Relaxed structures: Fd-3m YPt2(100) on Ibam SiSe2(010)

5 cells of YPt2(100) on 4 of SiSe2(010), with [031] along [001]; the film is strained by −0.4% and −3.0% in the plane and +2.1% along its normal. The learned potential PET-MAD placed the film on the substrate, for up to three pairs of terminations. DFT then relaxed up to 6 Å on each side of the interface, with the rest of the substrate held and the rest of the film rigid, and the same atoms of each slab alone.

The interface (70 Pt, 64 Se, 32 Si and 35 Y atoms), relaxed in r2SCAN+rVV10:
201
Lattice="11.7015 0 0 0 12.0155 0 0 0 44.8" pbc="T T F"
Se 2.925 1.771 6.572
Se 8.775 1.771 6.572
Se 5.848 4.267 6.581
Se 11.699 4.267 6.581
Se 2.925 7.778 6.572
Se 8.775 7.778 6.572
Se 5.848 10.275 6.581
Se 11.699 10.275 6.581
Si 1.46 3.014 7.798
Si 4.387 3.014 7.801
Si 7.31 3.014 7.798
Si 10.238 3.014 7.801
Si 1.46 9.021 7.798
Si 4.387 9.022 7.801
Si 7.31 9.021 7.798
Si 10.238 9.022 7.801
Se 0 1.739 9.002
Se 5.85 1.739 9.002
Se 2.922 4.278 9.011
Se 8.773 4.278 9.011
Se 0 7.747 9.002
Se 5.85 7.747 9.002
Se 2.922 10.286 9.011
Se 8.773 10.286 9.011
Se 2.925 1.283 11.465
Se 8.776 1.283 11.465
Se 0 4.725 11.465
Se 5.851 4.725 11.465
Se 2.925 7.29 11.465
Se 8.776 7.29 11.465
Se 0 10.733 11.465
Se 5.851 10.733 11.465
Si 1.463 0 12.661
Si 4.388 0 12.661
Si 7.314 0 12.661
Si 10.239 0 12.661
Si 1.463 6.008 12.661
Si 4.388 6.008 12.661
Si 7.314 6.008 12.661
Si 10.239 6.008 12.661
Se 0 1.283 13.857
Se 5.851 1.283 13.857
Se 2.925 4.725 13.857
Se 8.776 4.725 13.857
Se 0 7.29 13.857
Se 5.851 7.29 13.857
Se 2.925 10.733 13.857
Se 8.776 10.733 13.857
Se 2.925 1.721 16.286
Se 8.776 1.721 16.286
Se 0 4.287 16.286
Se 5.851 4.287 16.286
Se 2.925 7.729 16.286
Se 8.776 7.729 16.286
Se 0 10.294 16.286
Se 5.851 10.294 16.286
Si 1.463 3.004 17.482
Si 4.388 3.004 17.482
Si 7.314 3.004 17.482
Si 10.239 3.004 17.482
Si 1.463 9.012 17.482
Si 4.388 9.012 17.482
Si 7.314 9.012 17.482
Si 10.239 9.012 17.482
Se 0 1.721 18.678
Se 5.851 1.721 18.678
Se 2.925 4.287 18.678
Se 8.776 4.287 18.678
Se 0 7.729 18.678
Se 5.851 7.729 18.678
Se 2.925 10.294 18.678
Se 8.776 10.294 18.678
Se 8.64 1.173 20.699
Se 8.85 7.065 20.656
Se 0.198 10.997 20.979
Se 0.457 4.968 21.344
Se 5.457 10.958 21.418
Se 5.594 4.959 21.556
Si 10.18 0.081 21.974
Si 7.255 0.029 22.094
Si 10.269 5.993 22.058
Si 7.376 6.207 22.19
Se 3.083 1.457 22.441
Si 1.267 0.158 22.686
Se 3.024 7.46 22.889
Se 11.294 1.721 23.109
Se 8.808 10.584 23.065
Si 1.26 6.03 23.271
Se 6.471 7.931 23.3
Se 8.844 4.749 23.361
Se 11.216 7.624 23.413
Si 4.853 6.096 23.503
Si 4.55 11.893 23.516
Se 6.417 1.522 23.649
Se 1.316 10.683 24.429
Se 1.491 4.477 25.032
Pt 3.584 11.041 25.422
Pt 8.075 1.458 25.489
Pt 11.128 2.977 25.471
Pt 5.798 6.239 25.547
Pt 10.536 8.712 25.558
Y 10.333 5.767 25.854
Y 3.626 8.196 25.877
Y 1.431 1.004 26.128
Y 6.114 3.464 26.127
Y 8.388 10.617 26.072
Pt 1.997 5.882 27.041
Pt 10.121 1.008 27.121
Pt 4.346 0.987 27.159
Pt 3.07 3.441 27.222
Pt 9.039 3.392 27.172
Pt 7.831 5.854 27.214
Pt 6.717 8.189 27.191
Pt 0.914 8.338 27.229
Pt 5.487 10.634 27.168
Pt 11.351 10.59 27.22
Y 7.247 0.995 28.134
Y 0.27 3.54 28.096
Y 9.589 8.19 28.149
Y 4.859 5.83 28.153
Y 2.596 10.56 28.192
Pt 0.413 0.539 28.9
Pt 5.094 2.919 28.903
Pt 2.782 7.623 28.94
Pt 7.442 10.128 28.933
Pt 9.768 5.301 28.956
Pt 2.789 1.682 29.225
Pt 7.452 4.06 29.207
Pt 0.444 6.476 29.198
Pt 5.119 8.905 29.21
Pt 9.771 11.344 29.208
Y 9.668 2.212 30.048
Y 2.619 4.597 30.119
Y 7.287 7.015 30.085
Y 0.258 9.439 30.082
Y 4.971 11.818 30.091
Pt 0.841 2.2 31.014
Pt 6.693 2.201 31.017
Pt 5.521 4.603 31.014
Pt 11.373 4.604 31.017
Pt 4.353 7.008 31.017
Pt 10.202 7.006 31.014
Pt 3.181 9.41 31.014
Pt 9.033 9.411 31.017
Pt 2.012 11.814 31.017
Pt 7.862 11.813 31.014
Y 3.767 2.201 31.982
Y 8.447 4.604 31.982
Y 1.426 7.007 31.982
Y 6.107 9.41 31.982
Y 10.787 11.813 31.982
Pt 6.111 0.399 32.966
Pt 8.451 1.599 32.961
Pt 10.792 2.802 32.966
Pt 1.43 4.002 32.961
Pt 3.771 5.205 32.966
Pt 6.11 6.405 32.961
Pt 8.452 7.608 32.966
Pt 10.791 8.809 32.961
Pt 1.431 10.011 32.966
Pt 3.77 11.212 32.961
Y 1.381 1.069 33.888
Y 6.062 3.472 33.888
Y 10.742 5.875 33.888
Y 3.721 8.278 33.888
Y 8.402 10.681 33.888
Pt 4.277 1.098 34.81
Pt 8.958 3.501 34.81
Pt 1.937 5.904 34.81
Pt 6.617 8.307 34.81
Pt 11.298 10.71 34.81
Pt 10.178 1.105 35.004
Pt 3.156 3.508 35.004
Pt 7.837 5.911 35.004
Pt 0.816 8.314 35.004
Pt 5.497 10.717 35.004
Y 7.184 1.104 35.741
Y 0.163 3.507 35.741
Y 4.844 5.91 35.741
Y 9.525 8.313 35.741
Y 2.504 10.717 35.741
Pt 2.478 1.536 36.753
Pt 7.159 3.939 36.753
Pt 0.138 6.342 36.753
Pt 4.818 8.745 36.753
Pt 9.499 11.148 36.753
Pt 0.249 0.283 36.911
Pt 4.93 2.687 36.911
Pt 9.61 5.09 36.911
Pt 2.589 7.493 36.911
Pt 7.27 9.896 36.911
Y 9.504 2.286 37.784
Y 2.483 4.689 37.784
Y 7.163 7.092 37.784
Y 0.142 9.495 37.784
Y 4.823 11.898 37.784
Pt 7.559 0.252 38.266
Pt 0.538 2.655 38.266
Pt 5.219 5.058 38.266
Pt 9.899 7.461 38.266
Pt 2.878 9.864 38.266

The strained slab of Fd-3m YPt2(100) alone (70 Pt and 35 Y atoms), relaxed in r2SCAN+rVV10:
105
Lattice="11.7015 0 0 0 12.0155 0 0 0 25.6" pbc="T T F"
Pt 7.947 1.439 6.522
Pt 0.926 3.842 6.521
Pt 5.606 6.246 6.521
Pt 10.287 8.649 6.521
Pt 3.266 11.052 6.521
Y 1.253 0.993 7.004
Y 5.933 3.396 7.004
Y 10.614 5.799 7.003
Y 3.594 8.203 7.004
Y 8.274 10.606 7.004
Pt 4.396 1.061 7.914
Pt 9.077 3.464 7.914
Pt 2.056 5.867 7.914
Pt 6.736 8.271 7.914
Pt 11.417 10.673 7.914
Pt 10.164 1.125 7.996
Pt 3.143 3.528 7.996
Pt 7.823 5.931 7.996
Pt 0.803 8.334 7.996
Pt 5.483 10.737 7.996
Y 7.136 0.985 9.024
Y 0.115 3.389 9.023
Y 4.796 5.791 9.023
Y 9.477 8.194 9.023
Y 2.456 10.598 9.023
Pt 2.482 1.554 9.762
Pt 7.163 3.957 9.762
Pt 0.142 6.36 9.762
Pt 4.823 8.763 9.762
Pt 9.503 11.166 9.762
Pt 0.111 0.369 9.966
Pt 4.792 2.773 9.966
Pt 9.473 5.176 9.966
Pt 2.452 7.579 9.966
Pt 7.132 9.982 9.966
Y 9.536 2.185 10.922
Y 2.515 4.588 10.922
Y 7.196 6.992 10.922
Y 0.175 9.395 10.922
Y 4.855 11.798 10.922
Pt 0.822 2.211 11.83
Pt 6.674 2.212 11.833
Pt 5.503 4.614 11.83
Pt 11.354 4.615 11.833
Pt 4.334 7.019 11.833
Pt 10.183 7.018 11.83
Pt 3.162 9.421 11.83
Pt 9.014 9.422 11.833
Pt 1.993 11.825 11.833
Pt 7.843 11.824 11.83
Y 3.748 2.212 12.798
Y 8.428 4.615 12.798
Y 1.407 7.018 12.798
Y 6.088 9.421 12.798
Y 10.769 11.824 12.798
Pt 6.092 0.41 13.782
Pt 8.432 1.61 13.777
Pt 10.773 2.813 13.782
Pt 1.411 4.013 13.777
Pt 3.752 5.216 13.782
Pt 6.091 6.417 13.777
Pt 8.433 7.619 13.782
Pt 10.772 8.82 13.777
Pt 1.412 10.022 13.782
Pt 3.751 11.223 13.777
Y 1.362 1.08 14.704
Y 6.043 3.483 14.704
Y 10.723 5.886 14.704
Y 3.703 8.289 14.704
Y 8.383 10.693 14.704
Pt 4.258 1.109 15.626
Pt 8.939 3.512 15.626
Pt 1.918 5.915 15.626
Pt 6.598 8.318 15.626
Pt 11.279 10.721 15.626
Pt 10.159 1.116 15.82
Pt 3.138 3.519 15.82
Pt 7.818 5.922 15.82
Pt 0.797 8.325 15.82
Pt 5.478 10.728 15.82
Y 7.165 1.115 16.557
Y 0.144 3.518 16.557
Y 4.825 5.921 16.557
Y 9.506 8.325 16.557
Y 2.485 10.728 16.557
Pt 2.459 1.547 17.569
Pt 7.14 3.95 17.569
Pt 0.119 6.353 17.569
Pt 4.799 8.756 17.569
Pt 9.48 11.159 17.569
Pt 0.23 0.295 17.727
Pt 4.911 2.698 17.727
Pt 9.591 5.101 17.727
Pt 2.57 7.504 17.727
Pt 7.251 9.907 17.727
Y 9.485 2.297 18.601
Y 2.464 4.7 18.601
Y 7.145 7.103 18.601
Y 0.124 9.506 18.601
Y 4.804 11.909 18.601
Pt 7.54 0.263 19.082
Pt 0.519 2.666 19.082
Pt 5.2 5.069 19.082
Pt 9.88 7.472 19.082
Pt 2.86 9.876 19.082

The interface (70 Pt, 64 Se, 32 Si and 35 Y atoms), relaxed in r2SCAN+rVV10:
201
Lattice="11.7015 0 0 0 12.0155 0 0 0 44.8" pbc="T T F"
Se 2.925 1.771 6.797
Se 8.775 1.771 6.797
Se 5.848 4.267 6.807
Se 11.699 4.267 6.807
Se 2.925 7.778 6.797
Se 8.775 7.778 6.797
Se 5.848 10.275 6.807
Se 11.699 10.275 6.807
Si 1.46 3.014 8.024
Si 4.387 3.014 8.027
Si 7.31 3.014 8.024
Si 10.238 3.014 8.027
Si 1.46 9.021 8.024
Si 4.387 9.022 8.027
Si 7.31 9.021 8.024
Si 10.238 9.022 8.027
Se 0 1.739 9.227
Se 5.85 1.739 9.227
Se 2.922 4.278 9.236
Se 8.773 4.278 9.236
Se 0 7.747 9.227
Se 5.85 7.747 9.227
Se 2.922 10.286 9.236
Se 8.773 10.286 9.236
Se 2.925 1.283 11.69
Se 8.776 1.283 11.69
Se 0 4.725 11.69
Se 5.851 4.725 11.69
Se 2.925 7.29 11.69
Se 8.776 7.29 11.69
Se 0 10.733 11.69
Se 5.851 10.733 11.69
Si 1.463 0 12.887
Si 4.388 0 12.887
Si 7.314 0 12.887
Si 10.239 0 12.887
Si 1.463 6.008 12.887
Si 4.388 6.008 12.887
Si 7.314 6.008 12.887
Si 10.239 6.008 12.887
Se 0 1.283 14.083
Se 5.851 1.283 14.083
Se 2.925 4.725 14.083
Se 8.776 4.725 14.083
Se 0 7.29 14.083
Se 5.851 7.29 14.083
Se 2.925 10.733 14.083
Se 8.776 10.733 14.083
Se 2.925 1.721 16.511
Se 8.776 1.721 16.511
Se 0 4.287 16.511
Se 5.851 4.287 16.511
Se 2.925 7.729 16.511
Se 8.776 7.729 16.511
Se 0 10.294 16.511
Se 5.851 10.294 16.511
Si 1.463 3.004 17.707
Si 4.388 3.004 17.707
Si 7.314 3.004 17.707
Si 10.239 3.004 17.707
Si 1.463 9.012 17.707
Si 4.388 9.012 17.707
Si 7.314 9.012 17.707
Si 10.239 9.012 17.707
Se 0 1.721 18.904
Se 5.851 1.721 18.904
Se 2.925 4.287 18.904
Se 8.776 4.287 18.904
Se 0 7.729 18.904
Se 5.851 7.729 18.904
Se 2.925 10.294 18.904
Se 8.776 10.294 18.904
Se 3.011 7.202 20.914
Se 8.877 7.327 21.022
Se 0.042 4.742 21.109
Se 6.025 4.678 21.164
Se 5.447 11.149 21.48
Se 9.004 0.976 21.741
Se 2.673 1.248 21.861
Si 1.557 6.032 22.219
Si 4.515 6.052 22.178
Si 7.402 6.123 22.268
Si 10.32 6.102 22.289
Si 7.167 0.008 22.65
Si 4.28 0.277 23.193
Se 5.896 7.57 23.23
Se 0.153 7.538 23.3
Se 11.651 11.005 23.269
Se 3.068 4.804 23.48
Si 1.582 0.539 23.737
Si 10.079 0.653 23.801
Se 6.116 1.763 23.757
Se 8.793 5.068 23.785
Se 11.584 2.556 23.874
Se 2.941 9.44 23.865
Se 7.623 10.348 24.117
Pt 3.234 11.666 25.227
Pt 1.839 1.959 25.566
Pt 11.486 6.792 25.61
Pt 7.945 2.09 25.737
Pt 5.606 6.911 25.652
Pt 9.159 11.675 25.674
Pt 6.745 4.522 25.791
Pt 10.277 9.185 25.802
Pt 4.417 9.299 25.834
Pt 0.988 4.388 25.898
Y 6.084 11.799 26.099
Y 1.441 9.222 26.177
Y 3.839 4.518 26.33
Y 8.54 6.874 26.267
Y 10.772 2.061 26.572
Pt 3.775 1.518 27.376
Pt 1.643 11.99 27.488
Pt 6.176 2.689 27.65
Pt 10.799 5.232 27.615
Pt 1.467 6.323 27.63
Pt 6.188 8.692 27.642
Pt 8.523 3.816 27.665
Pt 3.948 7.355 27.656
Pt 8.496 9.975 27.65
Pt 10.823 11.157 27.654
Y 6.229 5.666 28.45
Y 10.865 8.101 28.438
Y 3.854 10.427 28.41
Y 8.393 0.803 28.466
Y 1.557 3.261 28.493
Pt 5.526 0.717 29.344
Pt 10.373 3.237 29.442
Pt 8.019 7.969 29.405
Pt 11.617 0.874 29.474
Pt 4.391 3.134 29.531
Pt 3.246 5.582 29.469
Pt 2.158 8.029 29.54
Pt 0.88 10.402 29.489
Pt 9.106 5.551 29.603
Pt 6.803 10.353 29.616
Y 2.691 0.798 30.423
Y 9.702 10.46 30.438
Y 7.346 3.235 30.455
Y 0.331 5.672 30.451
Y 5.035 8.041 30.455
Pt 7.346 0.254 31.424
Pt 9.687 1.456 31.429
Pt 0.325 2.657 31.424
Pt 2.666 3.86 31.429
Pt 5.006 5.06 31.424
Pt 7.347 6.263 31.429
Pt 9.686 7.463 31.424
Pt 0.326 8.666 31.429
Pt 2.666 9.866 31.424
Pt 5.007 11.069 31.429
Y 5.005 2.057 32.41
Y 9.686 4.46 32.41
Y 2.665 6.863 32.41
Y 7.345 9.266 32.41
Y 0.324 11.669 32.41
Pt 7.876 2.042 33.355
Pt 2.13 2.077 33.363
Pt 0.855 4.445 33.355
Pt 6.81 4.48 33.363
Pt 5.536 6.848 33.355
Pt 11.491 6.883 33.363
Pt 4.47 9.287 33.363
Pt 10.216 9.251 33.355
Pt 3.195 11.654 33.355
Pt 9.151 11.69 33.363
Y 10.845 2.054 34.251
Y 3.824 4.457 34.251
Y 8.504 6.86 34.251
Y 1.483 9.263 34.251
Y 6.164 11.666 34.251
Pt 1.399 0.352 35.3
Pt 3.87 1.324 35.35
Pt 6.079 2.755 35.3
Pt 8.55 3.727 35.35
Pt 10.76 5.158 35.3
Pt 1.529 6.13 35.35
Pt 3.739 7.561 35.3
Pt 6.21 8.533 35.35
Pt 8.42 9.964 35.3
Pt 10.89 10.936 35.35
Y 8.503 0.852 36.108
Y 1.482 3.255 36.108
Y 6.163 5.658 36.108
Y 10.844 8.061 36.108
Y 3.823 10.464 36.108
Pt 11.221 0.84 37.225
Pt 5.801 0.88 37.235
Pt 4.2 3.243 37.225
Pt 10.481 3.283 37.235
Pt 8.881 5.646 37.225
Pt 3.46 5.686 37.235
Pt 1.86 8.05 37.225
Pt 8.141 8.089 37.235
Pt 1.12 10.492 37.235
Pt 6.541 10.453 37.225
Y 2.627 0.849 38.02
Y 7.307 3.252 38.02
Y 0.286 5.655 38.02
Y 4.967 8.058 38.02
Y 9.648 10.461 38.02

The strained slab of Fd-3m YPt2(100) alone (70 Pt and 35 Y atoms), relaxed in r2SCAN+rVV10:
105
Lattice="11.7015 0 0 0 12.0155 0 0 0 25.6" pbc="T T F"
Pt 8.085 2.018 6.698
Pt 2.115 2.051 6.654
Pt 1.064 4.421 6.697
Pt 6.795 4.454 6.654
Pt 5.744 6.824 6.698
Pt 11.476 6.857 6.653
Pt 10.425 9.227 6.698
Pt 4.455 9.26 6.652
Pt 3.404 11.63 6.699
Pt 9.135 11.663 6.653
Y 10.948 2.047 7.251
Y 3.927 4.449 7.251
Y 8.608 6.853 7.252
Y 1.587 9.257 7.252
Y 6.267 11.658 7.252
Pt 3.922 1.517 8.497
Pt 8.603 3.92 8.496
Pt 1.582 6.323 8.495
Pt 6.262 8.727 8.496
Pt 10.943 11.131 8.496
Pt 1.639 0.255 8.558
Pt 6.32 2.658 8.558
Pt 11 5.061 8.556
Pt 3.979 7.465 8.556
Pt 8.66 9.867 8.557
Y 8.634 0.809 9.375
Y 1.613 3.211 9.375
Y 6.293 5.614 9.376
Y 10.974 8.018 9.376
Y 3.953 10.421 9.376
Pt 5.744 0.671 10.247
Pt 10.424 3.075 10.247
Pt 3.403 5.478 10.247
Pt 8.083 7.88 10.246
Pt 1.062 10.283 10.247
Pt 11.635 0.67 10.564
Pt 4.614 3.074 10.563
Pt 9.295 5.477 10.563
Pt 2.273 7.879 10.563
Pt 6.954 10.282 10.563
Y 2.79 0.802 11.394
Y 7.471 3.204 11.394
Y 0.45 5.608 11.394
Y 5.13 8.011 11.394
Y 9.811 10.414 11.394
Pt 7.436 0.256 12.334
Pt 9.778 1.459 12.339
Pt 0.415 2.659 12.334
Pt 2.757 3.862 12.339
Pt 5.096 5.062 12.334
Pt 7.437 6.265 12.339
Pt 9.777 7.466 12.334
Pt 0.416 8.668 12.339
Pt 2.756 9.869 12.334
Pt 5.097 11.071 12.339
Y 5.095 2.059 13.319
Y 9.776 4.462 13.319
Y 2.755 6.865 13.319
Y 7.436 9.269 13.319
Y 0.415 11.672 13.319
Pt 7.966 2.044 14.265
Pt 2.22 2.08 14.273
Pt 0.945 4.447 14.265
Pt 6.901 4.483 14.273
Pt 5.626 6.851 14.265
Pt 11.581 6.886 14.273
Pt 4.56 9.289 14.273
Pt 10.307 9.254 14.265
Pt 3.286 11.657 14.265
Pt 9.241 11.692 14.273
Y 10.935 2.057 15.161
Y 3.914 4.46 15.161
Y 8.595 6.863 15.161
Y 1.574 9.266 15.161
Y 6.254 11.669 15.161
Pt 1.489 0.354 16.21
Pt 6.17 2.758 16.21
Pt 10.85 5.161 16.21
Pt 3.829 7.564 16.21
Pt 8.51 9.967 16.21
Pt 3.96 1.326 16.26
Pt 8.64 3.729 16.26
Pt 1.62 6.132 16.26
Pt 6.3 8.536 16.26
Pt 10.981 10.939 16.26
Y 8.594 0.854 17.018
Y 1.573 3.257 17.018
Y 6.253 5.66 17.018
Y 10.934 8.063 17.018
Y 3.913 10.466 17.018
Pt 11.312 0.843 18.135
Pt 5.891 0.882 18.144
Pt 4.291 3.246 18.135
Pt 10.572 3.285 18.144
Pt 8.971 5.649 18.135
Pt 3.551 5.688 18.144
Pt 1.95 8.052 18.135
Pt 8.231 8.091 18.144
Pt 1.21 10.494 18.144
Pt 6.631 10.455 18.135
Y 2.717 0.851 18.93
Y 7.398 3.254 18.93
Y 0.377 5.657 18.93
Y 5.057 8.061 18.93
Y 9.738 10.464 18.93

The interface (70 Pt, 64 Se, 32 Si and 35 Y atoms), relaxed in r2SCAN+rVV10:
201
Lattice="11.7015 0 0 0 12.0155 0 0 0 44.8" pbc="T T F"
Se 2.925 1.771 6.719
Se 8.775 1.771 6.719
Se 5.848 4.267 6.729
Se 11.699 4.267 6.729
Se 2.925 7.778 6.719
Se 8.775 7.778 6.719
Se 5.848 10.275 6.729
Se 11.699 10.275 6.729
Si 1.46 3.014 7.945
Si 4.387 3.014 7.949
Si 7.31 3.014 7.945
Si 10.238 3.014 7.949
Si 1.46 9.021 7.945
Si 4.387 9.022 7.949
Si 7.31 9.021 7.945
Si 10.238 9.022 7.949
Se 0 1.739 9.149
Se 5.85 1.739 9.149
Se 0 7.747 9.149
Se 5.85 7.747 9.149
Se 2.922 4.278 9.158
Se 8.773 4.278 9.158
Se 2.922 10.286 9.158
Se 8.773 10.286 9.158
Se 2.925 1.283 11.612
Se 8.776 1.283 11.612
Se 0 4.725 11.612
Se 5.851 4.725 11.612
Se 2.925 7.29 11.612
Se 8.776 7.29 11.612
Se 0 10.733 11.612
Se 5.851 10.733 11.612
Si 1.463 0 12.808
Si 4.388 0 12.808
Si 7.314 0 12.808
Si 10.239 0 12.808
Si 1.463 6.008 12.808
Si 4.388 6.008 12.808
Si 7.314 6.008 12.808
Si 10.239 6.008 12.808
Se 0 1.283 14.004
Se 5.851 1.283 14.004
Se 2.925 4.725 14.004
Se 8.776 4.725 14.004
Se 0 7.29 14.004
Se 5.851 7.29 14.004
Se 2.925 10.733 14.004
Se 8.776 10.733 14.004
Se 2.925 1.721 16.433
Se 8.776 1.721 16.433
Se 0 4.287 16.433
Se 5.851 4.287 16.433
Se 2.925 7.729 16.433
Se 8.776 7.729 16.433
Se 0 10.294 16.433
Se 5.851 10.294 16.433
Si 1.463 3.004 17.629
Si 4.388 3.004 17.629
Si 7.314 3.004 17.629
Si 10.239 3.004 17.629
Si 1.463 9.012 17.629
Si 4.388 9.012 17.629
Si 7.314 9.012 17.629
Si 10.239 9.012 17.629
Se 0 1.721 18.825
Se 5.851 1.721 18.825
Se 2.925 4.287 18.825
Se 8.776 4.287 18.825
Se 0 7.729 18.825
Se 5.851 7.729 18.825
Se 2.925 10.294 18.825
Se 8.776 10.294 18.825
Se 2.972 1.098 21.018
Se 5.931 4.819 20.999
Se 11.642 4.852 21.02
Se 8.733 1.233 21.12
Se 8.822 7.498 21.329
Se 2.924 7.387 21.446
Se 5.995 10.52 21.356
Se 0.011 10.65 21.502
Si 7.309 6.076 22.309
Si 4.418 11.886 22.298
Si 10.262 0.15 22.438
Si 1.461 5.875 22.402
Si 4.433 5.904 22.357
Si 10.232 6.033 22.375
Si 1.527 0.072 22.483
Si 7.357 12.011 22.465
Se 2.977 4.171 22.983
Se 0.057 1.77 23.218
Se 8.731 4.678 23.538
Se 5.789 1.33 23.554
Se 5.833 7.157 23.803
Se 0.007 6.9 24.019
Se 2.962 10.905 23.968
Se 8.869 10.948 23.964
Y 1.441 8.909 25.699
Y 10.506 1.727 25.818
Y 3.479 4.13 25.791
Y 8.051 6.528 25.756
Y 5.67 11.344 25.761
Pt 10.999 6.548 26.425
Pt 8.76 11.456 26.397
Pt 1.954 1.831 26.639
Pt 6.325 4.117 26.61
Pt 4.886 6.544 26.645
Pt 4.266 9.026 26.61
Pt 2.655 11.367 26.602
Pt 7.681 1.967 26.71
Pt 9.626 8.965 26.703
Pt 0.405 4.211 26.755
Y 9.31 4.149 27.699
Y 6.97 8.987 27.735
Y 11.636 11.202 27.703
Y 4.65 1.783 27.784
Y 2.245 6.469 27.803
Pt 6.938 6.029 28.441
Pt 11.672 8.304 28.402
Pt 6.947 11.889 28.376
Pt 11.676 2.156 28.467
Pt 2.351 9.418 28.517
Pt 9.327 0.932 28.597
Pt 2.214 3.569 28.636
Pt 4.668 4.674 28.608
Pt 9.416 6.994 28.558
Pt 4.528 10.868 28.559
Y 2.274 0.488 29.55
Y 7.018 2.909 29.578
Y 11.619 5.28 29.622
Y 4.639 7.713 29.553
Y 9.314 10.104 29.577
Pt 9.906 2.918 30.421
Pt 0.524 10.122 30.434
Pt 5.303 0.554 30.481
Pt 4.015 2.912 30.542
Pt 2.913 5.33 30.527
Pt 8.635 5.296 30.5
Pt 1.66 7.721 30.513
Pt 7.594 7.738 30.454
Pt 6.365 10.134 30.467
Pt 11.079 0.543 30.562
Y 8.153 0.491 31.454
Y 1.133 2.894 31.454
Y 5.813 5.297 31.454
Y 10.494 7.7 31.454
Y 3.473 10.103 31.454
Pt 3.477 1.092 32.438
Pt 5.817 2.292 32.433
Pt 8.158 3.495 32.438
Pt 10.497 4.696 32.433
Pt 1.137 5.898 32.438
Pt 3.476 7.099 32.433
Pt 5.818 8.301 32.438
Pt 8.157 9.502 32.433
Pt 10.498 10.704 32.438
Pt 1.136 11.905 32.433
Y 10.495 1.689 33.407
Y 3.475 4.092 33.407
Y 8.155 6.495 33.407
Y 1.134 8.898 33.407
Y 5.815 11.301 33.407
Pt 1.713 1.683 34.346
Pt 7.573 1.696 34.346
Pt 0.552 4.099 34.346
Pt 6.394 4.086 34.346
Pt 5.233 6.502 34.346
Pt 11.074 6.489 34.346
Pt 4.053 8.892 34.346
Pt 9.914 8.905 34.346
Pt 2.893 11.308 34.346
Pt 8.734 11.295 34.346
Y 4.64 1.69 35.412
Y 9.321 4.093 35.412
Y 2.3 6.496 35.412
Y 6.98 8.899 35.412
Y 11.661 11.302 35.412
Pt 9.332 1.077 36.238
Pt 11.647 2.301 36.227
Pt 2.311 3.48 36.238
Pt 4.626 4.704 36.227
Pt 6.992 5.883 36.238
Pt 9.307 7.107 36.227
Pt 11.672 8.286 36.238
Pt 2.286 9.51 36.227
Pt 4.651 10.689 36.238
Pt 6.966 11.913 36.227
Y 2.296 0.493 37.585
Y 6.977 2.896 37.585
Y 11.658 5.299 37.585
Y 4.637 7.702 37.585
Y 9.317 10.105 37.585
Pt 5.179 0.544 38.09
Pt 11.119 0.46 38.104
Pt 4.098 2.863 38.104
Pt 9.86 2.948 38.09
Pt 8.779 5.266 38.104
Pt 2.839 5.351 38.09
Pt 1.758 7.669 38.104
Pt 7.52 7.754 38.09
Pt 6.439 10.072 38.104
Pt 0.499 10.157 38.09

The strained slab of Fd-3m YPt2(100) alone (70 Pt and 35 Y atoms), relaxed in r2SCAN+rVV10:
105
Lattice="11.7015 0 0 0 12.0155 0 0 0 25.6" pbc="T T F"
Y 2.797 3.936 6.648
Y 8.323 6.47 6.636
Y 10.328 1.661 6.721
Y 1.138 8.921 6.683
Y 5.775 11.22 6.741
Pt 1.684 1.595 7.483
Pt 7.349 1.666 7.539
Pt 0.164 4.034 7.525
Pt 6.736 4.166 7.503
Pt 11.409 6.543 7.533
Pt 5.554 6.695 7.473
Pt 9.883 8.923 7.516
Pt 2.971 11.405 7.513
Pt 4.053 8.787 7.558
Pt 8.862 11.264 7.552
Y 4.585 1.721 8.504
Y 2.36 6.591 8.633
Y 7.062 8.811 8.598
Y 11.611 11.316 8.634
Y 9.269 4.055 8.706
Pt 4.51 4.637 9.041
Pt 9.28 6.923 9.299
Pt 2.152 9.527 9.32
Pt 11.599 2.139 9.423
Pt 6.913 11.755 9.358
Pt 9.159 1.12 9.517
Pt 2.143 3.525 9.459
Pt 4.552 10.596 9.546
Pt 6.829 5.816 9.63
Pt 11.507 8.321 9.576
Y 2.308 0.485 10.486
Y 6.913 2.87 10.487
Y 11.69 5.319 10.47
Y 4.686 7.725 10.509
Y 9.299 10.111 10.512
Pt 4.065 2.917 11.328
Pt 5.246 0.501 11.366
Pt 11.028 0.472 11.431
Pt 9.945 2.902 11.43
Pt 2.964 5.322 11.352
Pt 8.755 5.32 11.448
Pt 1.753 7.724 11.383
Pt 7.643 7.729 11.385
Pt 0.592 10.112 11.444
Pt 6.392 10.122 11.447
Y 8.166 0.495 12.367
Y 1.145 2.898 12.367
Y 5.826 5.301 12.367
Y 10.507 7.704 12.367
Y 3.486 10.107 12.367
Pt 5.83 2.296 13.346
Pt 10.51 4.7 13.346
Pt 3.489 7.103 13.346
Pt 8.17 9.506 13.346
Pt 1.149 11.909 13.346
Pt 3.49 1.096 13.351
Pt 8.171 3.499 13.351
Pt 1.15 5.902 13.351
Pt 5.83 8.305 13.351
Pt 10.511 10.708 13.351
Y 10.508 1.693 14.319
Y 3.487 4.096 14.319
Y 8.168 6.499 14.319
Y 1.147 8.902 14.319
Y 5.828 11.305 14.319
Pt 1.726 1.687 15.259
Pt 7.586 1.7 15.258
Pt 0.565 4.103 15.258
Pt 6.407 4.09 15.259
Pt 5.246 6.506 15.258
Pt 11.087 6.493 15.259
Pt 4.066 8.896 15.259
Pt 9.927 8.909 15.258
Pt 2.905 11.312 15.258
Pt 8.747 11.299 15.259
Y 4.653 1.694 16.325
Y 9.334 4.097 16.325
Y 2.313 6.5 16.325
Y 6.993 8.903 16.325
Y 11.674 11.306 16.325
Pt 9.345 1.081 17.15
Pt 11.66 2.305 17.14
Pt 2.324 3.484 17.15
Pt 4.639 4.708 17.14
Pt 7.005 5.887 17.15
Pt 9.319 7.111 17.14
Pt 11.685 8.29 17.15
Pt 2.299 9.514 17.14
Pt 4.664 10.693 17.15
Pt 6.979 11.917 17.14
Y 2.309 0.497 18.497
Y 6.99 2.9 18.497
Y 11.671 5.303 18.497
Y 4.65 7.706 18.497
Y 9.33 10.109 18.497
Pt 5.192 0.548 19.002
Pt 11.132 0.464 19.016
Pt 4.111 2.867 19.016
Pt 9.873 2.952 19.002
Pt 8.792 5.27 19.016
Pt 2.852 5.355 19.002
Pt 1.771 7.673 19.016
Pt 7.533 7.758 19.002
Pt 6.451 10.076 19.016
Pt 0.512 10.161 19.002
